Relaxed surfaces of MgHf15N8C8 (P1)

Miller indices refer to the conventional cell with roughly a = 6.4 Å, b = 6.4 Å, c = 9.0 Å, alpha = 90.0°, beta = 90.0°, gamma = 90.0°. A slab's termination, or an adsorbate's site, needn't be the most stable one. Unless it was free, the lattice is the bulk crystal's, which may come from another functional.

A (001) slab (16 C, 30 Hf, 2 Mg and 16 N atoms), relaxed in LDA with the first 32 atoms held:
64
Lattice="6.3896 0 0 -0.0072 6.3901 0 0 0 30.8663" pbc="T T F"
Hf 0.003 0.004 12.032
Hf 3.191 0.004 12.027
C 1.595 1.598 12.033
C 4.79 1.598 12.033
Hf -0.001 3.192 12.033
Hf 3.186 3.191 12.03
C 1.591 4.793 12.033
N 4.786 4.792 12.034
C 0 0.002 14.293
N 3.193 0 14.324
Hf 1.572 1.587 14.291
Hf 4.808 1.588 14.287
N 3.188 3.194 14.32
C 6.383 3.196 14.315
Hf 1.572 4.803 14.287
Hf 4.805 4.803 14.311
Hf 6.373 3.203 16.543
Mg 6.376 6.386 16.548
N 1.606 1.61 16.558
N 4.768 1.622 16.556
Hf 3.192 3.198 16.568
N 1.614 4.772 16.556
C 4.766 4.774 16.557
Hf 3.193 6.379 16.569
N 0.001 0.004 18.797
Hf 1.595 1.589 18.815
Hf 4.785 1.591 18.818
C 3.188 3.194 18.797
N 6.383 3.195 18.783
Hf 1.592 4.799 18.818
Hf 4.781 4.799 18.797
C 3.186 6.389 18.793
N 1.61 1.618 7.523
N 4.772 1.64 7.54
N 1.624 4.756 7.541
C 4.766 4.758 7.494
Mg 6.378 6.385 7.547
Hf 3.193 3.197 7.599
Hf 6.371 3.2 7.609
Hf 3.192 6.379 7.593
C 3.191 3.195 9.74
N 6.385 3.197 9.693
C 3.19 6.389 9.721
N 0.003 0.003 9.774
Hf 1.591 1.577 9.785
Hf 4.791 1.582 9.785
Hf 1.592 4.809 9.785
Hf 4.793 4.815 9.771
Hf 3.185 0.007 21.044
Hf 0 3.188 21.047
Hf 3.181 3.188 21.043
Hf 0.005 0.009 21.054
C 1.589 1.597 21.097
C 4.789 1.597 21.101
C 1.586 4.794 21.1
N 4.786 4.795 21.121
Hf 4.791 4.792 23.234
Hf 1.585 1.599 23.255
Hf 4.786 1.598 23.255
N 3.19 3.201 23.332
Hf 1.586 4.793 23.254
N 3.187 6.386 23.344
C 6.376 3.2 23.375
C 6.372 6.387 23.369

A (001) slab (16 C, 30 Hf, 2 Mg and 16 N atoms), relaxed in LDA with the first 32 atoms held:
64
Lattice="6.3896 0 0 -0.0072 6.3901 0 0 0 30.8714" pbc="T T F"
Hf 4.808 1.588 12.046
Hf 1.572 4.803 12.046
C 0 0.002 12.052
N 3.193 0 12.083
Hf 1.572 1.587 12.05
N 3.188 3.194 12.079
C 6.383 3.196 12.074
Hf 4.805 4.803 12.07
N 1.606 1.61 14.317
N 4.768 1.622 14.315
Hf 3.192 3.198 14.327
Hf 6.373 3.203 14.302
N 1.614 4.772 14.315
C 4.766 4.774 14.316
Hf 3.193 6.379 14.329
Mg 6.376 6.386 14.307
N 6.383 3.195 16.543
N 0.001 0.004 16.556
Hf 1.595 1.589 16.575
Hf 4.785 1.591 16.578
C 3.188 3.194 16.556
Hf 1.592 4.799 16.578
Hf 4.781 4.799 16.556
C 3.186 6.389 16.552
Hf 0 0.004 18.834
Hf 3.188 0.003 18.828
C 1.592 1.598 18.835
C 4.787 1.597 18.835
Hf -0.004 3.192 18.835
Hf 3.183 3.19 18.832
C 1.588 4.792 18.835
N 4.783 4.792 18.836
C 3.198 3.2 7.504
N 6.384 3.201 7.519
C 3.195 6.387 7.489
N 6.381 6.386 7.534
Hf 1.604 1.599 7.611
Hf 4.79 1.6 7.611
Hf 1.596 4.792 7.612
Hf 4.778 4.793 7.633
N 4.787 4.795 9.746
Hf 0.007 0.008 9.812
Hf 3.188 0.008 9.819
C 1.597 1.597 9.769
C 4.79 1.597 9.766
Hf 0.003 3.19 9.821
Hf 3.183 3.188 9.823
C 1.592 4.794 9.766
C 6.386 0.001 21.083
Hf 1.554 1.574 21.079
Hf 4.818 1.579 21.079
C 6.38 3.196 21.148
Hf 1.555 4.811 21.078
Hf 4.822 4.817 21.092
N 3.185 3.193 21.153
N 3.184 6.389 21.177
Hf 3.189 3.198 23.243
N 4.731 1.639 23.331
Hf 6.369 3.197 23.276
N 1.64 4.756 23.332
Hf 3.186 6.375 23.262
Mg 6.369 6.382 23.318
N 1.625 1.624 23.355
C 4.738 4.761 23.383

A (1-10) slab (24 C, 45 Hf, 3 Mg and 24 N atoms), relaxed in LDA with the first 32 atoms held:
96
Lattice="9.0315 0 0 -0.0023 9.0427 0 0 0 26.3413" pbc="T T F"
Hf 0.005 0.013 12.028
C 2.232 0.002 12.029
N 6.792 0.003 12.028
C -0.001 2.242 12.029
Hf 2.26 2.242 12.022
N 4.521 2.243 12.029
Hf 6.769 2.261 12.036
N 2.257 4.522 12.029
Hf 4.521 4.52 12.029
C 6.773 4.521 12.028
Hf 9.024 4.518 12.028
Hf 2.278 6.799 12.035
C 4.517 6.781 12.028
Hf 6.749 6.779 12.021
N 9.028 6.808 12.029
Mg 4.509 9.036 12.028
N 0.003 0.001 14.257
N 4.519 0.001 14.32
Hf 6.772 0.014 14.302
N 2.257 2.228 14.289
C 6.773 2.238 14.29
Hf 4.522 2.263 14.286
Hf 9.025 2.263 14.292
C -0.001 4.52 14.289
Hf 2.257 4.521 14.294
C 4.514 4.521 14.289
Hf 6.773 4.514 14.284
Hf 0.005 6.774 14.309
C 2.256 6.803 14.288
Hf 4.508 6.775 14.268
N 6.772 6.811 14.289
Hf 2.253 9.03 14.276
C 6.727 0.014 7.533
N 0 2.289 7.547
C 4.521 2.255 7.498
C 2.264 4.526 7.473
N 6.769 4.518 7.502
C 0.013 6.744 7.516
N 4.51 6.793 7.527
N 2.305 -0.001 7.565
Hf 4.52 0.008 7.594
Hf 6.781 2.237 7.611
Hf 2.245 2.252 7.591
Hf 0.001 4.522 7.58
Hf 4.514 4.521 7.583
Hf 2.233 6.788 7.607
Hf 6.793 6.801 7.584
Mg 9.025 9.037 7.553
N 4.518 0.002 9.701
C 2.262 2.243 9.745
N 6.768 2.233 9.721
C 0 4.522 9.741
C 4.515 4.522 9.734
N 2.261 6.808 9.718
C 6.772 6.803 9.739
Hf 2.236 0.018 9.797
Hf 0.009 2.264 9.788
Hf 4.502 2.27 9.799
Hf 2.254 4.51 9.793
Hf 6.778 4.525 9.797
Hf 4.526 6.773 9.81
Hf 9.022 6.783 9.767
N 0 9.042 9.813
Hf 6.8 9.029 9.771
Hf 4.521 0.019 16.519
Hf 6.762 2.25 16.512
Hf 2.266 2.281 16.519
Hf 0.011 4.521 16.526
Hf 4.503 4.51 16.532
Hf 2.236 6.759 16.511
Hf 6.794 6.789 16.52
Mg 9.015 9.027 16.515
N 2.257 0.003 16.589
N 0.003 2.24 16.591
C 4.513 2.244 16.569
C 2.255 4.52 16.578
N 6.775 4.519 16.599
C -0.003 6.78 16.573
N 4.513 6.804 16.594
C 6.755 9.04 16.568
Hf 2.227 0.009 18.67
Hf 0.001 2.238 18.683
Hf 4.51 2.25 18.724
Hf 2.251 4.519 18.742
Hf 6.775 4.516 18.715
Hf -0.002 6.794 18.709
Hf 4.515 6.783 18.699
Hf 6.79 9.033 18.695
N 0.008 0.005 18.82
C 2.246 2.227 18.822
N 6.783 2.232 18.788
C 9.022 4.509 18.84
N 2.253 6.816 18.787
C 6.766 6.796 18.81
N 4.502 9.033 18.773
C 4.518 4.527 18.851
